Relaxed structures: Fm-3m Fe3Si(111) on R3m ZrCl2(0001)

3 cells of Fe3Si(111) on 4 of ZrCl2(0001), with [11-2] along [1-210]; the film is strained by −1.3% and −1.3% in the plane and +1.5% along its normal. The learned potential PET-MAD placed the film on the substrate, for up to three pairs of terminations. DFT then relaxed up to 6 Å on each side of the interface, with the rest of the substrate held and the rest of the film rigid, and the same atoms of each slab alone.

The interface (32 Cl, 36 Fe, 12 Si and 16 Zr atoms), relaxed in r2SCAN+rVV10:
96
Lattice="6.7778 0 0 -3.3889 5.8697 0 0 0 51.2" pbc="T T F"
Cl 1.695 0.977 6.807
Cl 5.084 0.977 6.807
Cl 0 3.912 6.807
Cl 3.389 3.912 6.807
Zr -0.001 0 8.525
Zr 3.388 0 8.525
Zr -1.695 2.935 8.525
Zr 1.694 2.935 8.525
Cl 1.695 0.978 10.238
Cl 5.083 0.978 10.238
Cl 0 3.913 10.238
Cl 3.389 3.913 10.238
Cl 0 0 13.262
Cl 3.389 0 13.262
Cl -1.694 2.935 13.262
Cl 1.694 2.935 13.262
Zr 0 1.957 14.976
Zr 3.389 1.957 14.976
Zr -1.694 4.891 14.976
Zr 1.694 4.891 14.976
Cl 0 0 16.69
Cl 3.389 0 16.69
Cl -1.694 2.935 16.69
Cl 1.694 2.935 16.69
Cl 0 1.957 19.736
Cl 3.389 1.957 19.736
Cl -1.694 4.891 19.736
Cl 1.694 4.891 19.736
Zr 1.694 0.978 21.45
Zr 5.083 0.978 21.45
Zr 0 3.913 21.45
Zr 3.389 3.913 21.45
Cl 0 1.957 23.164
Cl 3.389 1.957 23.164
Cl -1.694 4.891 23.164
Cl 1.694 4.891 23.164
Cl 1.661 0.992 26.2
Cl 5.058 0.992 26.202
Cl -0.034 3.927 26.203
Cl 3.356 3.924 26.203
Zr 3.36 0.019 27.915
Zr 6.749 0.009 27.918
Zr 1.658 2.948 27.918
Zr 5.049 2.946 27.919
Cl 1.67 0.992 29.634
Cl 5.075 0.992 29.664
Cl 3.349 3.905 29.651
Cl -0.053 3.951 29.662
Fe 6.064 0.903 32.226
Fe 2.622 2.802 32.242
Fe -0.535 4.436 32.211
Fe 1.639 0.653 33.031
Fe 4.866 2.733 33.205
Fe 1.63 4.781 33.193
Fe 0.481 2.68 33.613
Fe 3.799 0.776 33.837
Fe 3.85 4.716 33.84
Si 6.073 0.78 34.737
Si -0.668 4.659 34.712
Si 2.714 2.752 34.751
Fe 1.575 0.771 35.467
Fe 4.965 2.733 35.546
Fe 1.572 4.691 35.54
Fe 3.824 0.774 36.349
Fe 0.452 2.721 36.294
Fe 3.837 4.695 36.35
Fe 6.095 0.781 37.159
Fe 2.695 2.731 37.163
Fe -0.682 4.681 37.153
Si 1.571 0.772 37.954
Si 4.96 2.729 37.954
Si 1.571 4.686 37.954
Fe 3.83 0.772 38.775
Fe 0.441 2.729 38.775
Fe 3.83 4.686 38.775
Fe 6.089 0.772 39.597
Fe 2.7 2.729 39.597
Fe -0.688 4.686 39.597
Fe 1.571 0.772 40.418
Fe 4.96 2.729 40.418
Fe 1.571 4.686 40.418
Si 3.83 0.772 41.239
Si 0.441 2.729 41.239
Si 3.83 4.686 41.239
Fe 6.089 0.772 42.061
Fe 2.7 2.729 42.061
Fe -0.688 4.686 42.061
Fe 1.571 0.772 42.882
Fe 4.96 2.729 42.882
Fe 1.571 4.686 42.882
Fe 3.83 0.772 43.703
Fe 0.441 2.729 43.703
Fe 3.83 4.686 43.703
Si 6.089 0.772 44.525
Si 2.7 2.729 44.525
Si -0.688 4.686 44.525

The strained slab of Fm-3m Fe3Si(111) alone (36 Fe and 12 Si atoms), relaxed in r2SCAN+rVV10:
48
Lattice="6.7778 0 0 -3.3889 5.8697 0 0 0 25.6" pbc="T T F"
Fe 6.147 0.905 6.664
Fe 2.523 2.736 6.664
Fe -0.635 4.551 6.662
Fe 1.611 0.675 7.572
Fe 4.823 2.728 7.573
Fe 1.604 4.789 7.576
Fe 0.419 2.73 8.027
Fe 3.81 0.776 8.268
Fe 3.809 4.686 8.257
Si 6.072 0.778 9.175
Si 2.671 2.732 9.175
Si -0.708 4.68 9.174
Fe 1.549 0.771 9.943
Fe 4.936 2.73 9.944
Fe 1.549 4.687 9.946
Fe 0.418 2.729 10.726
Fe 3.808 0.773 10.785
Fe 3.807 4.686 10.78
Fe 6.071 0.778 11.595
Fe 2.669 2.729 11.594
Fe -0.708 4.678 11.594
Si 1.546 0.769 12.389
Si 4.935 2.726 12.389
Si 1.546 4.683 12.389
Fe 3.806 0.769 13.211
Fe 0.417 2.726 13.211
Fe 3.805 4.683 13.211
Fe 6.065 0.769 14.032
Fe 2.676 2.726 14.032
Fe -0.713 4.683 14.032
Fe 1.546 0.769 14.853
Fe 4.935 2.726 14.853
Fe 1.546 4.683 14.853
Si 3.806 0.769 15.675
Si 0.417 2.726 15.675
Si 3.805 4.683 15.675
Fe 6.065 0.769 16.496
Fe 2.676 2.726 16.496
Fe -0.713 4.683 16.496
Fe 1.546 0.769 17.317
Fe 4.935 2.726 17.317
Fe 1.546 4.683 17.317
Fe 3.806 0.769 18.139
Fe 0.417 2.726 18.139
Fe 3.805 4.683 18.139
Si 6.065 0.769 18.96
Si 2.676 2.726 18.96
Si -0.713 4.683 18.96

The interface (32 Cl, 36 Fe, 12 Si and 16 Zr atoms), relaxed in r2SCAN+rVV10:
96
Lattice="6.7778 0 0 -3.3889 5.8697 0 0 0 51.84" pbc="T T F"
Cl 1.695 0.977 6.744
Cl 5.084 0.977 6.744
Cl 0 3.912 6.744
Cl 3.389 3.912 6.744
Zr -0.001 0 8.461
Zr 3.388 0 8.461
Zr -1.695 2.935 8.461
Zr 1.694 2.935 8.461
Cl 1.695 0.978 10.174
Cl 5.083 0.978 10.174
Cl 0 3.913 10.174
Cl 3.389 3.913 10.174
Cl 0 0 13.198
Cl 3.389 0 13.198
Cl -1.694 2.935 13.198
Cl 1.694 2.935 13.198
Zr 0 1.957 14.912
Zr 3.389 1.957 14.912
Zr -1.694 4.891 14.912
Zr 1.694 4.891 14.912
Cl 0 0 16.626
Cl 3.389 0 16.626
Cl -1.694 2.935 16.626
Cl 1.694 2.935 16.626
Cl 0 1.957 19.672
Cl 3.389 1.957 19.672
Cl -1.694 4.891 19.672
Cl 1.694 4.891 19.672
Zr 1.694 0.978 21.386
Zr 5.083 0.978 21.386
Zr 0 3.913 21.386
Zr 3.389 3.913 21.386
Cl 0 1.957 23.1
Cl 3.389 1.957 23.1
Cl -1.694 4.891 23.1
Cl 1.694 4.891 23.1
Cl 5.083 0.936 26.149
Cl 3.386 3.873 26.15
Cl 1.695 0.937 26.151
Cl -0.001 3.872 26.15
Zr 1.692 2.894 27.866
Zr 5.08 2.893 27.864
Zr -0.001 5.828 27.865
Zr 3.39 5.828 27.866
Cl 1.697 0.939 29.577
Cl 5.084 0.934 29.57
Cl -0.007 3.871 29.575
Cl 3.388 3.871 29.578
Si 4.605 1.512 32.973
Si 1.224 3.471 32.968
Si -2.166 5.439 32.967
Fe 0.086 1.52 33.493
Fe 3.485 3.475 33.483
Fe 0.09 5.425 33.497
Fe 2.351 1.519 34.339
Fe -1.04 3.474 34.349
Fe 2.352 5.429 34.341
Fe 4.608 1.514 35.287
Fe 1.221 3.472 35.285
Fe -2.168 5.431 35.284
Si 0.088 1.514 36.025
Si 3.479 3.471 36.02
Si 0.089 5.425 36.026
Fe 2.348 1.513 36.84
Fe -1.042 3.468 36.844
Fe 2.348 5.424 36.841
Fe 4.609 1.514 37.691
Fe 1.22 3.472 37.69
Fe -2.169 5.429 37.69
Fe 0.091 1.517 38.479
Fe 3.48 3.474 38.479
Fe 0.091 5.43 38.479
Si 2.351 1.517 39.3
Si -1.038 3.474 39.3
Si 2.351 5.43 39.3
Fe 4.61 1.517 40.121
Fe 1.221 3.474 40.121
Fe -2.168 5.43 40.121
Fe 0.091 1.517 40.943
Fe 3.48 3.474 40.943
Fe 0.091 5.43 40.943
Fe 2.351 1.517 41.764
Fe -1.038 3.474 41.764
Fe 2.351 5.43 41.764
Si 4.61 1.517 42.586
Si 1.221 3.474 42.586
Si -2.168 5.43 42.586
Fe 0.091 1.517 43.407
Fe 3.48 3.474 43.407
Fe 0.091 5.43 43.407
Fe 2.351 1.517 44.228
Fe -1.038 3.474 44.228
Fe 2.351 5.43 44.228
Fe 4.61 1.517 45.05
Fe 1.221 3.474 45.05
Fe -2.168 5.43 45.05

The strained slab of Fm-3m Fe3Si(111) alone (36 Fe and 12 Si atoms), relaxed in r2SCAN+rVV10:
48
Lattice="6.7778 0 0 -3.3889 5.8697 0 0 0 25.6" pbc="T T F"
Si 4.608 1.513 6.863
Si 1.221 3.473 6.863
Si -2.171 5.43 6.863
Fe 0.089 1.516 7.394
Fe 3.48 3.47 7.394
Fe 0.087 5.427 7.395
Fe 2.349 1.516 8.248
Fe -1.04 3.472 8.249
Fe 2.349 5.429 8.246
Fe 4.607 1.514 9.187
Fe 1.219 3.471 9.187
Fe -2.171 5.427 9.187
Si 0.087 1.512 9.928
Si 3.477 3.467 9.928
Si 0.087 5.424 9.928
Fe 2.345 1.51 10.749
Fe 2.346 5.423 10.748
Fe -1.043 3.466 10.75
Fe 4.607 1.513 11.596
Fe 1.219 3.47 11.596
Fe -2.171 5.426 11.596
Fe 0.09 1.515 12.389
Fe 3.478 3.471 12.389
Fe 0.089 5.428 12.389
Si 2.349 1.515 13.211
Si -1.04 3.471 13.211
Si 2.349 5.428 13.211
Fe 4.608 1.515 14.032
Fe 1.219 3.471 14.032
Fe -2.17 5.428 14.032
Fe 0.09 1.515 14.853
Fe 3.478 3.471 14.853
Fe 0.089 5.428 14.853
Fe 2.349 1.515 15.675
Fe -1.04 3.471 15.675
Fe 2.349 5.428 15.675
Si 4.608 1.515 16.496
Si 1.219 3.471 16.496
Si -2.17 5.428 16.496
Fe 0.09 1.515 17.317
Fe 3.478 3.471 17.317
Fe 0.089 5.428 17.317
Fe 2.349 1.515 18.139
Fe -1.04 3.471 18.139
Fe 2.349 5.428 18.139
Fe 4.608 1.515 18.96
Fe 1.219 3.471 18.96
Fe -2.17 5.428 18.96

The interface (32 Cl, 36 Fe, 12 Si and 16 Zr atoms), relaxed in r2SCAN+rVV10:
96
Lattice="6.7778 0 0 -3.3889 5.8697 0 0 0 51.2" pbc="T T F"
Cl 1.695 0.977 6.792
Cl 5.084 0.977 6.792
Cl 0 3.912 6.792
Cl 3.389 3.912 6.792
Zr -0.001 0 8.51
Zr 3.388 0 8.51
Zr -1.695 2.935 8.51
Zr 1.694 2.935 8.51
Cl 1.695 0.978 10.223
Cl 5.083 0.978 10.223
Cl 0 3.913 10.223
Cl 3.389 3.913 10.223
Cl 0 0 13.247
Cl 3.389 0 13.247
Cl -1.694 2.935 13.247
Cl 1.694 2.935 13.247
Zr 0 1.957 14.961
Zr 3.389 1.957 14.961
Zr -1.694 4.891 14.961
Zr 1.694 4.891 14.961
Cl 0 0 16.675
Cl 3.389 0 16.675
Cl -1.694 2.935 16.675
Cl 1.694 2.935 16.675
Cl 0 1.957 19.721
Cl 3.389 1.957 19.721
Cl -1.694 4.891 19.721
Cl 1.694 4.891 19.721
Zr 1.694 0.978 21.435
Zr 5.083 0.978 21.435
Zr 0 3.913 21.435
Zr 3.389 3.913 21.435
Cl 0 1.957 23.149
Cl 3.389 1.957 23.149
Cl -1.694 4.891 23.149
Cl 1.694 4.891 23.149
Cl 5.009 0.946 26.201
Cl 1.625 0.952 26.203
Cl -0.067 3.884 26.207
Cl 3.322 3.878 26.202
Zr 1.628 2.906 27.925
Zr 5.015 2.899 27.92
Zr -0.077 5.843 27.922
Zr 3.316 5.837 27.915
Cl 5.008 0.926 29.651
Cl 1.593 0.964 29.668
Cl -0.065 3.886 29.666
Cl 3.343 3.88 29.669
Fe 0.934 1.62 32.135
Fe 4.13 3.698 32.131
Fe 0.905 5.693 32.145
Fe -0.284 3.653 32.831
Fe 3.134 1.715 32.989
Fe 3.11 5.641 33
Si 5.386 1.734 33.718
Si 1.958 3.667 33.677
Si -1.389 5.602 33.678
Fe 0.862 1.704 34.471
Fe 4.233 3.67 34.469
Fe 0.853 5.621 34.475
Fe -0.28 3.661 35.34
Fe 3.114 1.706 35.376
Fe 3.109 5.623 35.379
Fe 1.969 3.662 36.146
Fe -1.402 5.61 36.146
Fe 5.375 1.716 36.161
Si 0.855 1.696 36.942
Si 4.229 3.662 36.94
Si 0.854 5.624 36.943
Fe 3.109 1.706 37.774
Fe -0.279 3.662 37.774
Fe 3.109 5.619 37.774
Fe 5.369 1.706 38.596
Fe 1.98 3.662 38.596
Fe -1.409 5.619 38.596
Fe 0.85 1.706 39.417
Fe 4.239 3.662 39.417
Fe 0.85 5.619 39.417
Si 3.109 1.706 40.238
Si -0.279 3.662 40.238
Si 3.109 5.619 40.238
Fe 5.369 1.706 41.06
Fe 1.98 3.662 41.06
Fe -1.409 5.619 41.06
Fe 0.85 1.706 41.881
Fe 4.239 3.662 41.881
Fe 0.85 5.619 41.881
Fe 3.109 1.706 42.702
Fe -0.279 3.662 42.702
Fe 3.109 5.619 42.702
Si 5.369 1.706 43.524
Si 1.98 3.662 43.524
Si -1.409 5.619 43.524
Fe 0.85 1.706 44.345
Fe 4.239 3.662 44.345
Fe 0.85 5.619 44.345

The strained slab of Fm-3m Fe3Si(111) alone (36 Fe and 12 Si atoms), relaxed in r2SCAN+rVV10:
48
Lattice="6.7778 0 0 -3.3889 5.8697 0 0 0 25.6" pbc="T T F"
Fe 0.834 1.696 6.765
Fe 4.223 3.652 6.765
Fe 0.835 5.609 6.765
Fe 3.094 1.695 7.564
Fe -0.295 3.652 7.564
Fe 3.094 5.608 7.564
Si 5.353 1.696 8.298
Si 1.964 3.652 8.298
Si -1.425 5.609 8.298
Fe 0.834 1.694 9.097
Fe 4.223 3.651 9.097
Fe 0.834 5.607 9.097
Fe 3.092 1.693 9.972
Fe -0.296 3.65 9.972
Fe 3.092 5.607 9.972
Fe 5.352 1.693 10.765
Fe 1.963 3.65 10.765
Fe -1.426 5.606 10.765
Si 0.832 1.692 11.557
Si 4.221 3.648 11.557
Si 0.832 5.605 11.557
Fe 3.092 1.693 12.389
Fe -0.296 3.65 12.389
Fe 3.092 5.606 12.389
Fe 5.352 1.693 13.211
Fe 1.963 3.65 13.211
Fe -1.426 5.606 13.211
Fe 0.833 1.693 14.032
Fe 4.222 3.65 14.032
Fe 0.833 5.606 14.032
Si 3.092 1.693 14.853
Si -0.296 3.65 14.853
Si 3.092 5.606 14.853
Fe 5.352 1.693 15.675
Fe 1.963 3.65 15.675
Fe -1.426 5.606 15.675
Fe 0.833 1.693 16.496
Fe 4.222 3.65 16.496
Fe 0.833 5.606 16.496
Fe 3.092 1.693 17.317
Fe -0.296 3.65 17.317
Fe 3.092 5.606 17.317
Si 5.352 1.693 18.139
Si 1.963 3.65 18.139
Si -1.426 5.606 18.139
Fe 0.833 1.693 18.96
Fe 4.222 3.65 18.96
Fe 0.833 5.606 18.96
